Relaxed structures: P2/c ZnWO4(110) on P21/c La2SiO5(10-1)

2 cells of ZnWO4(110) on 1 of La2SiO5(10-1), with [1-10] along [010]; the film is strained by +2.0% and −1.4% in the plane and −0.3% along its normal. The learned potential PET-MAD placed the film on the substrate, for up to three pairs of terminations. DFT then relaxed up to 6 Å on each side of the interface, with the rest of the substrate held and the rest of the film rigid, and the same atoms of each slab alone.

The interface (24 La, 140 O, 12 Si, 20 W and 20 Zn atoms), relaxed in r2SCAN+rVV10:
216
Lattice="7.5015 0 0 0 9.6815 0 0 0 51.2" pbc="T T F"
O 0.63 5.784 6.864
O 3.933 2.327 7.139
O 2.765 9.475 7.291
O 5.666 4.455 7.416
O 6.577 9.468 7.518
La 2.704 4.431 7.705
La 0.912 8.067 7.785
Si 6.987 5.23 7.905
Si 3.107 1.221 7.998
La 6.189 2.09 8.181
La 4.736 8.185 8.199
O 2.886 6.65 8.485
O 1.835 1.996 8.6
O 0.354 4.16 8.81
O 6.573 6.587 8.756
O 4.261 0.769 9.117
O 3.221 4.271 9.986
O 7.186 0.875 10.286
O 0.989 8.155 10.284
O 5.615 2.994 10.452
O 4.704 7.979 10.541
La 1.105 2.954 10.796
La 2.807 6.578 10.929
Si 4.332 3.73 11.078
Si 0.565 9.488 11.149
La 6.574 6.623 11.288
La 4.902 0.577 11.42
O 0.968 5.253 11.695
O 1.84 0.545 11.78
O 4.744 5.077 11.91
O 3.47 2.673 11.979
O 6.971 8.917 12.239
O 0.531 2.815 13.176
O 4.032 9.059 13.435
O 2.757 6.654 13.504
O 5.646 1.493 13.64
O 6.553 6.493 13.722
La 2.596 1.499 14.01
La 0.935 5.102 14.123
Si 6.917 2.261 14.256
Si 3.166 8.004 14.343
La 4.686 5.163 14.476
La 6.347 8.767 14.589
O 2.802 3.772 14.877
O 1.895 8.772 14.959
O 6.508 3.611 15.094
O 0.281 1.207 15.164
O 4.281 7.45 15.423
O 3.22 1.348 16.36
O 7.221 7.592 16.619
O 0.994 5.188 16.689
O 5.607 0.027 16.824
O 4.699 5.026 16.906
La 1.155 0.032 17.194
La 2.816 3.636 17.307
Si 4.335 0.794 17.44
Si 0.585 6.538 17.527
La 6.566 3.696 17.66
La 4.905 7.3 17.773
O 0.948 2.306 18.061
O 1.856 7.306 18.143
O 4.744 2.144 18.279
O 3.47 9.422 18.348
O 6.971 5.984 18.607
O 0.531 9.563 19.544
O 4.023 6.119 19.788
O 2.806 3.692 19.88
O 5.642 8.248 20.024
O 6.582 3.562 20.11
La 2.586 8.209 20.364
La 0.962 2.155 20.482
Si 6.927 8.992 20.635
Si 3.168 5.066 20.7
La 4.72 2.236 20.851
La 6.43 5.83 20.981
O 2.84 0.825 21.244
O 1.861 5.783 21.293
O 6.535 0.648 21.506
O 0.29 7.896 21.486
O 4.306 4.557 21.786
O 3.243 7.948 22.669
O 0.964 2.284 22.992
O 7.269 4.712 23.13
O 4.745 2.215 23.286
O 5.644 6.734 23.299
La 2.796 0.687 23.612
La 1.231 6.797 23.676
Si 4.425 7.655 23.761
Si 0.742 3.633 23.896
La 6.649 0.803 24.026
La 4.806 4.389 24.087
O 0.901 9.074 24.123
O 2.141 4.337 24.273
O 4.781 9.116 24.337
O 3.528 6.753 24.86
O 7.192 3.073 25.07
O 2.216 1.733 25.831
O 1.393 6.922 26.231
O 4.708 3.186 26.279
O 5.064 7.62 26.66
Zn 6.682 2.792 26.849
W 3.251 7.4 26.775
Zn 7.07 7.169 26.887
W 3.121 2.691 26.985
O 2.761 9.027 27.217
O 6.163 0.884 27.333
O 2.155 4.101 27.392
O 6.214 5.422 27.385
O 3.313 6.517 28.345
O 3.411 1.743 28.478
O 7.256 8.278 28.523
O 7.202 3.375 28.582
W 6.198 0.116 28.948
Zn 2.475 0.069 29.056
W 6.139 4.929 29.09
O 4.54 4.132 29.217
Zn 2.367 4.987 29.157
O 4.62 9.018 29.23
O 0.666 0.994 29.26
O 0.581 5.864 29.305
O 5.909 1.604 30.072
O 5.852 6.501 30.065
O 1.978 8.107 30.138
O 1.946 3.275 30.187
W 0.351 2.503 30.341
Zn 4.053 7.372 30.312
Zn 4.098 2.477 30.368
W 0.347 7.399 30.364
O 6.843 8.913 30.844
O 6.812 4.05 30.856
O 3.085 0.828 31.025
O 3.087 5.688 31.026
O 0.412 1.788 31.985
O 0.412 6.629 31.985
O 4.172 3.406 32.142
O 4.172 8.247 32.142
Zn 6.946 0.11 32.648
Zn 6.946 4.951 32.648
W 3.144 0.101 32.662
W 3.144 4.942 32.662
O 5.12 0.996 32.882
O 1.54 4.182 32.854
O 5.12 5.837 32.882
O 1.54 9.022 32.854
O 2.875 1.633 33.708
O 6.46 3.283 33.734
O 2.875 6.474 33.708
O 6.46 8.123 33.734
Zn 1.048 2.519 33.944
W 4.852 2.529 33.929
Zn 1.048 7.36 33.944
W 4.852 7.37 33.929
O 3.827 4.065 34.449
O 3.827 8.905 34.449
O 0.086 0.836 34.604
O 0.086 5.677 34.604
O 4.9 1.811 35.58
O 4.9 6.652 35.58
O 1.159 3.429 35.736
O 1.159 8.27 35.736
Zn 3.933 0.133 36.242
Zn 3.933 4.974 36.242
W 0.131 0.124 36.257
W 0.131 4.965 36.257
O 6.028 4.205 36.449
O 6.028 9.045 36.449
O 2.107 1.02 36.476
O 2.107 5.86 36.476
O 7.364 1.656 37.302
O 3.447 3.305 37.329
O 7.364 6.497 37.302
O 3.447 8.146 37.329
Zn 5.536 2.542 37.539
W 1.839 2.552 37.524
W 1.839 7.393 37.524
Zn 5.536 7.383 37.539
O 0.814 4.088 38.044
O 0.814 8.928 38.044
O 4.574 0.859 38.198
O 4.574 5.7 38.198
O 1.909 1.808 39.155
O 1.909 6.649 39.155
O 5.647 3.424 39.341
O 5.647 8.265 39.341
W 4.643 0.118 39.828
W 4.643 4.958 39.828
Zn 0.913 0.157 39.859
Zn 0.913 4.997 39.859
O 3.054 4.192 40.034
O 3.054 9.032 40.034
O 6.585 1.031 40.083
O 6.585 5.872 40.083
O 0.423 3.316 40.907
O 0.423 8.157 40.907
O 4.349 1.611 40.96
O 4.349 6.451 40.96
Zn 2.501 2.492 41.082
W 6.338 2.568 41.148
Zn 2.501 7.333 41.082
W 6.338 7.409 41.148
O 1.567 0.828 41.717
O 5.29 4.092 41.674
O 1.567 5.668 41.717
O 5.29 8.933 41.674
O 6.392 1.87 42.78
O 6.392 6.711 42.78
O 2.38 3.173 42.906
O 2.38 8.014 42.906
Zn 5.113 0.53 43.138
Zn 5.113 5.371 43.138
W 1.99 0.017 43.299
W 1.99 4.857 43.299
O 3.519 0.654 44.048
O 3.519 5.495 44.048
O 0.637 0.047 44.36
O 0.637 4.888 44.36

The strained slab of P2/c ZnWO4(110) alone (80 O, 20 W and 20 Zn atoms), relaxed in r2SCAN+rVV10:
120
Lattice="7.5015 0 0 0 9.6815 0 0 0 32" pbc="T T F"
O 4.337 2.605 6.725
O 4.338 7.447 6.725
O 1.455 1.989 7.031
O 1.455 6.83 7.031
W 2.983 2.631 7.784
W 2.983 7.472 7.784
Zn 7.359 2.13 7.948
Zn 7.36 6.971 7.948
O 2.597 4.315 8.189
O 2.596 9.156 8.189
O 6.072 0.795 8.321
O 6.072 5.636 8.321
O 3.41 1.821 9.366
O 7.185 3.407 9.425
O 3.41 6.662 9.366
O 7.185 8.247 9.425
W 6.134 0.09 9.949
W 6.134 4.931 9.949
Zn 2.464 0.163 10.016
Zn 2.464 5.004 10.016
O 0.622 1.048 10.128
O 0.622 5.889 10.127
O 4.55 4.175 10.182
O 4.55 9.016 10.182
O 5.89 1.623 11.021
O 5.891 6.464 11.021
O 1.922 3.304 11.066
O 1.922 8.145 11.066
Zn 4.063 2.498 11.234
Zn 4.063 7.339 11.234
W 0.331 2.535 11.269
W 0.331 7.376 11.269
O 6.83 4.071 11.754
O 6.83 8.912 11.754
O 3.063 0.849 11.945
O 3.063 5.69 11.945
O 0.408 1.787 12.896
O 0.408 6.628 12.896
O 4.169 3.405 13.053
O 4.169 8.246 13.053
W 3.141 0.1 13.573
Zn 6.942 0.109 13.559
W 3.141 4.94 13.573
Zn 6.942 4.949 13.559
O 5.116 0.995 13.793
O 1.536 4.18 13.765
O 5.116 5.836 13.793
O 1.536 9.021 13.765
O 2.872 1.632 14.619
O 6.457 3.281 14.645
O 2.872 6.473 14.619
O 6.457 8.122 14.645
W 4.848 2.527 14.84
W 4.848 7.368 14.84
Zn 1.044 2.518 14.855
Zn 1.044 7.359 14.855
O 3.823 4.063 15.36
O 3.823 8.904 15.36
O 0.082 0.835 15.515
O 0.082 5.676 15.515
O 4.897 1.81 16.49
O 4.897 6.651 16.49
O 1.156 3.428 16.647
O 1.156 8.269 16.647
W 0.128 0.123 17.168
Zn 3.93 0.132 17.153
W 0.128 4.963 17.168
Zn 3.93 4.972 17.153
O 2.103 1.018 17.387
O 6.025 4.203 17.36
O 2.103 5.859 17.387
O 6.025 9.044 17.36
O 7.36 1.655 18.213
O 3.444 3.304 18.24
O 7.36 6.496 18.213
O 3.444 8.145 18.24
Zn 5.532 2.541 18.45
W 1.835 2.55 18.435
W 1.835 7.391 18.435
Zn 5.532 7.382 18.45
O 0.81 4.087 18.954
O 0.81 8.927 18.954
O 4.571 0.858 19.109
O 4.571 5.699 19.109
O 1.905 1.806 20.066
O 1.905 6.647 20.066
O 5.643 3.423 20.252
O 5.643 8.264 20.252
W 4.64 0.116 20.739
W 4.64 4.957 20.739
Zn 0.91 0.155 20.77
Zn 0.91 4.996 20.77
O 3.051 4.19 20.945
O 3.051 9.031 20.945
O 6.581 1.03 20.994
O 6.581 5.87 20.994
O 0.419 3.315 21.818
O 0.419 8.156 21.818
O 4.345 1.609 21.871
O 4.345 6.45 21.871
Zn 2.498 2.491 21.993
Zn 2.498 7.332 21.993
W 6.335 2.567 22.059
W 6.335 7.408 22.059
O 1.563 0.826 22.628
O 5.287 4.09 22.585
O 1.563 5.667 22.628
O 5.287 8.931 22.585
O 6.389 1.869 23.691
O 6.389 6.71 23.691
O 2.377 3.172 23.817
O 2.377 8.013 23.817
Zn 5.109 0.529 24.049
Zn 5.109 5.369 24.049
W 1.987 0.015 24.21
W 1.987 4.856 24.21
O 3.515 0.652 24.959
O 3.515 5.493 24.959
O 0.634 0.046 25.271
O 0.634 4.886 25.271

The interface (24 La, 140 O, 12 Si, 20 W and 20 Zn atoms), relaxed in r2SCAN+rVV10:
216
Lattice="7.5015 0 0 0 9.6815 0 0 0 51.2" pbc="T T F"
O 0.63 5.784 6.739
O 3.933 2.327 7.014
O 2.765 9.475 7.166
O 5.666 4.455 7.291
O 6.577 9.468 7.393
La 2.704 4.431 7.58
La 0.912 8.067 7.66
Si 6.987 5.23 7.78
Si 3.107 1.221 7.873
La 6.189 2.09 8.055
La 4.736 8.185 8.073
O 2.886 6.65 8.36
O 1.835 1.996 8.475
O 6.573 6.587 8.631
O 0.354 4.16 8.685
O 4.261 0.769 8.991
O 3.221 4.271 9.861
O 7.186 0.875 10.161
O 0.989 8.155 10.159
O 5.615 2.994 10.327
O 4.704 7.979 10.416
La 1.105 2.954 10.671
La 2.807 6.578 10.804
Si 4.332 3.73 10.953
Si 0.565 9.488 11.024
La 6.574 6.623 11.162
La 4.902 0.577 11.295
O 0.968 5.253 11.57
O 1.84 0.545 11.655
O 4.744 5.077 11.785
O 3.47 2.673 11.854
O 6.971 8.917 12.114
O 0.531 2.815 13.05
O 4.032 9.059 13.31
O 2.757 6.654 13.379
O 5.646 1.493 13.515
O 6.553 6.493 13.597
La 2.596 1.499 13.885
La 0.935 5.102 13.998
Si 6.917 2.261 14.131
Si 3.166 8.004 14.217
La 4.686 5.163 14.351
La 6.347 8.767 14.464
O 2.802 3.772 14.752
O 1.895 8.772 14.834
O 0.281 1.207 15.039
O 6.508 3.611 14.969
O 4.281 7.45 15.298
O 3.22 1.348 16.235
O 7.221 7.592 16.494
O 0.994 5.188 16.564
O 5.607 0.027 16.699
O 4.699 5.026 16.781
La 1.155 0.032 17.069
La 2.816 3.636 17.182
Si 4.335 0.794 17.315
Si 0.585 6.538 17.402
La 6.566 3.696 17.535
La 4.905 7.3 17.648
O 0.948 2.306 17.936
O 1.856 7.306 18.018
O 4.744 2.144 18.154
O 3.47 9.422 18.223
O 6.971 5.984 18.482
O 0.531 9.563 19.419
O 2.786 3.647 19.755
O 3.966 6.084 19.773
O 5.657 8.212 19.841
O 6.537 3.52 20.001
La 2.593 8.233 20.201
La 0.922 2.158 20.406
Si 6.948 8.926 20.474
Si 3.124 4.983 20.646
La 4.674 2.174 20.738
La 6.343 5.773 20.888
O 2.748 0.844 21.179
O 0.4 7.841 21.238
O 1.777 5.593 21.288
O 6.53 0.573 21.363
O 4.232 4.432 21.736
O 3.216 8.064 22.464
O 5.884 7.184 22.761
O 0.867 2.299 23.104
O 4.643 1.986 23.155
O 6.771 4.494 23.251
La 1.277 6.724 23.417
Si 4.477 7.558 23.42
La 2.741 0.563 23.56
La 6.519 0.559 23.785
Si 0.373 3.566 24.039
La 4.5 4.127 24.135
O 3.765 6.255 24.059
O 0.825 8.96 24.085
O 4.702 8.889 24.338
O 1.543 4.569 24.502
O 6.985 2.785 25.276
O 2.909 2.538 25.439
O 2.606 7.815 25.686
O 4.024 0.531 26.692
O 3.944 5.456 26.654
W 3.011 2.026 27.099
Zn 6.861 2.214 27.09
W 2.924 6.947 27.116
O 1.353 1.287 27.314
O 4.908 2.999 27.313
O 1.211 6.238 27.353
O 5.024 7.809 27.369
Zn 6.767 6.938 27.505
O 6.343 0.475 28.062
O 2.691 3.628 28.146
O 6.289 5.175 28.128
O 2.794 8.451 28.3
W 4.61 4.537 28.389
W 4.737 9.408 28.38
Zn 1.022 4.603 28.514
Zn 1.109 9.459 28.552
O 3.697 1.219 28.991
O 3.641 6.033 29.015
O 7.466 2.936 29.052
O 7.495 7.852 29.124
O 4.774 3.826 30.043
O 4.857 8.719 30.064
O 1.032 5.554 30.244
O 1.048 0.716 30.256
Zn 3.78 2.22 30.703
W 0.007 2.255 30.733
Zn 3.791 7.106 30.678
W 0.01 7.084 30.782
O 5.929 1.473 30.93
O 5.921 6.305 30.92
O 1.971 3.151 30.962
O 1.978 7.982 30.981
O 3.314 0.589 31.823
O 7.23 3.78 31.797
O 3.314 5.429 31.823
O 7.23 8.621 31.797
W 1.706 4.676 32.018
Zn 5.403 4.666 32.033
W 1.706 9.517 32.018
Zn 5.403 9.507 32.033
O 0.681 1.371 32.538
O 0.681 6.212 32.538
O 4.441 2.983 32.693
O 4.441 7.824 32.693
O 1.754 3.958 33.668
O 1.754 8.799 33.668
O 5.514 0.736 33.825
O 5.514 5.576 33.825
Zn 0.787 2.28 34.331
W 4.486 2.271 34.346
Zn 0.787 7.121 34.331
W 4.486 7.112 34.346
O 2.882 1.511 34.538
O 2.882 6.352 34.538
O 6.462 3.167 34.565
O 6.462 8.007 34.565
O 0.301 0.612 35.418
O 4.218 3.803 35.391
O 0.301 5.453 35.418
O 4.218 8.644 35.391
Zn 2.39 4.689 35.628
W 6.194 4.699 35.613
Zn 2.39 9.53 35.628
W 6.194 9.54 35.613
O 5.169 1.394 36.133
O 5.169 6.235 36.133
O 1.428 3.006 36.287
O 1.428 7.847 36.287
O 6.242 3.981 37.263
O 6.242 8.822 37.263
O 2.501 0.759 37.42
O 2.501 5.599 37.42
W 1.473 2.294 37.94
Zn 5.275 2.303 37.926
W 1.473 7.135 37.94
Zn 5.275 7.144 37.926
O 7.371 1.534 38.133
O 7.371 6.375 38.133
O 3.449 3.19 38.16
O 3.449 8.03 38.16
O 4.754 0.661 39.03
O 1.198 3.824 38.974
O 4.754 5.502 39.03
O 1.198 8.665 38.974
W 3.167 4.723 39.184
W 3.167 9.564 39.184
Zn 6.898 4.749 39.284
Zn 6.898 9.59 39.284
O 2.139 1.416 39.712
O 2.139 6.257 39.712
O 5.909 3.135 39.921
O 5.909 7.975 39.921
O 3.177 3.977 40.844
O 3.177 8.818 40.844
O 7.036 0.939 40.962
O 7.036 5.779 40.962
Zn 2.088 2.297 41.466
Zn 2.088 7.138 41.466
W 6.092 2.428 41.587
W 6.092 7.269 41.587
O 0.453 3.336 41.828
O 0.453 8.177 41.828
O 4.4 1.81 41.855
O 4.4 6.65 41.855
Zn 3.951 0.032 42.444
Zn 3.951 4.873 42.444
O 5.719 4.021 42.649
O 5.719 8.862 42.649
O 1.963 0.72 42.691
O 1.963 5.561 42.691
W 0.226 0.038 43.016
W 0.226 4.879 43.016
O 6.736 1.538 43.338
O 6.736 6.378 43.338
O 0.438 4.175 44.541
O 0.438 9.016 44.541

The strained slab of P2/c ZnWO4(110) alone (80 O, 20 W and 20 Zn atoms), relaxed in r2SCAN+rVV10:
120
Lattice="7.5015 0 0 0 9.6815 0 0 0 33.6" pbc="T T F"
O 2.752 2.813 7.229
O 2.752 7.654 7.229
O 3.949 0.599 8.426
O 3.949 5.439 8.426
W 2.965 2.103 8.75
W 2.965 6.944 8.75
O 1.228 1.427 9.079
O 4.954 2.959 9.12
O 1.228 6.268 9.079
O 4.954 7.8 9.12
Zn 6.728 2.108 9.316
Zn 6.727 6.949 9.316
O 6.274 0.335 9.919
O 2.725 3.649 9.945
O 6.274 5.176 9.919
O 2.725 8.49 9.945
W 4.583 4.554 10.187
W 4.583 9.395 10.187
Zn 1.089 4.68 10.31
Zn 1.089 9.521 10.31
O 3.641 1.198 10.809
O 3.641 6.039 10.809
O 7.497 3.002 10.93
O 7.497 7.842 10.93
O 4.777 3.836 11.846
O 4.777 8.677 11.846
O 1.041 0.721 12.063
O 1.041 5.562 12.063
Zn 3.775 2.234 12.492
Zn 3.775 7.075 12.492
W 0.011 2.256 12.588
W 0.011 7.096 12.588
O 5.927 1.469 12.738
O 5.927 6.31 12.738
O 1.978 3.154 12.794
O 1.978 7.995 12.794
O 3.315 0.597 13.641
O 7.231 3.789 13.614
O 3.315 5.438 13.641
O 7.231 8.63 13.614
W 1.706 4.684 13.836
W 1.706 9.525 13.836
Zn 5.403 4.675 13.851
Zn 5.403 9.515 13.851
O 0.681 1.38 14.356
O 0.681 6.22 14.356
O 4.441 2.992 14.511
O 4.441 7.832 14.511
O 1.754 3.967 15.486
O 1.754 8.808 15.486
O 5.515 0.744 15.643
O 5.515 5.585 15.643
Zn 0.787 2.289 16.149
Zn 0.787 7.129 16.149
W 4.487 2.28 16.164
W 4.487 7.12 16.164
O 2.883 1.52 16.356
O 6.463 3.175 16.383
O 2.883 6.36 16.356
O 6.463 8.016 16.383
O 0.302 0.62 17.236
O 4.218 3.812 17.209
O 0.302 5.461 17.236
O 4.218 8.653 17.209
Zn 2.39 4.698 17.446
W 6.195 4.707 17.431
Zn 2.39 9.539 17.446
W 6.195 9.548 17.431
O 5.17 1.403 17.95
O 5.17 6.243 17.95
O 1.429 3.015 18.105
O 1.429 7.856 18.105
O 6.243 3.99 19.081
O 6.243 8.831 19.081
O 2.502 0.767 19.238
O 2.502 5.608 19.238
Zn 5.276 2.312 19.744
Zn 5.276 7.152 19.744
W 1.474 2.303 19.758
W 1.474 7.144 19.758
O 7.371 1.543 19.95
O 3.45 3.198 19.978
O 7.371 6.383 19.95
O 3.45 8.039 19.978
O 4.755 0.669 20.848
O 1.199 3.832 20.792
O 4.755 5.51 20.848
O 1.199 8.673 20.792
W 3.167 4.732 21.002
W 3.167 9.572 21.002
Zn 6.899 4.757 21.102
Zn 6.899 9.598 21.102
O 2.14 1.425 21.53
O 2.14 6.265 21.53
O 5.91 3.143 21.739
O 5.91 7.984 21.739
O 3.178 3.986 22.662
O 3.178 8.827 22.662
O 7.037 0.947 22.78
O 7.037 5.788 22.78
Zn 2.089 2.306 23.283
Zn 2.089 7.147 23.283
W 6.093 2.437 23.405
W 6.093 7.277 23.405
O 0.453 3.345 23.646
O 0.453 8.185 23.646
O 4.4 1.818 23.673
O 4.4 6.659 23.673
Zn 3.952 0.041 24.262
Zn 3.952 4.881 24.262
O 1.964 0.729 24.508
O 5.72 4.03 24.467
O 1.964 5.57 24.508
O 5.72 8.871 24.467
W 0.226 0.047 24.834
W 0.226 4.887 24.834
O 6.736 1.546 25.155
O 6.736 6.387 25.155
O 0.438 4.184 26.358
O 0.438 9.025 26.358
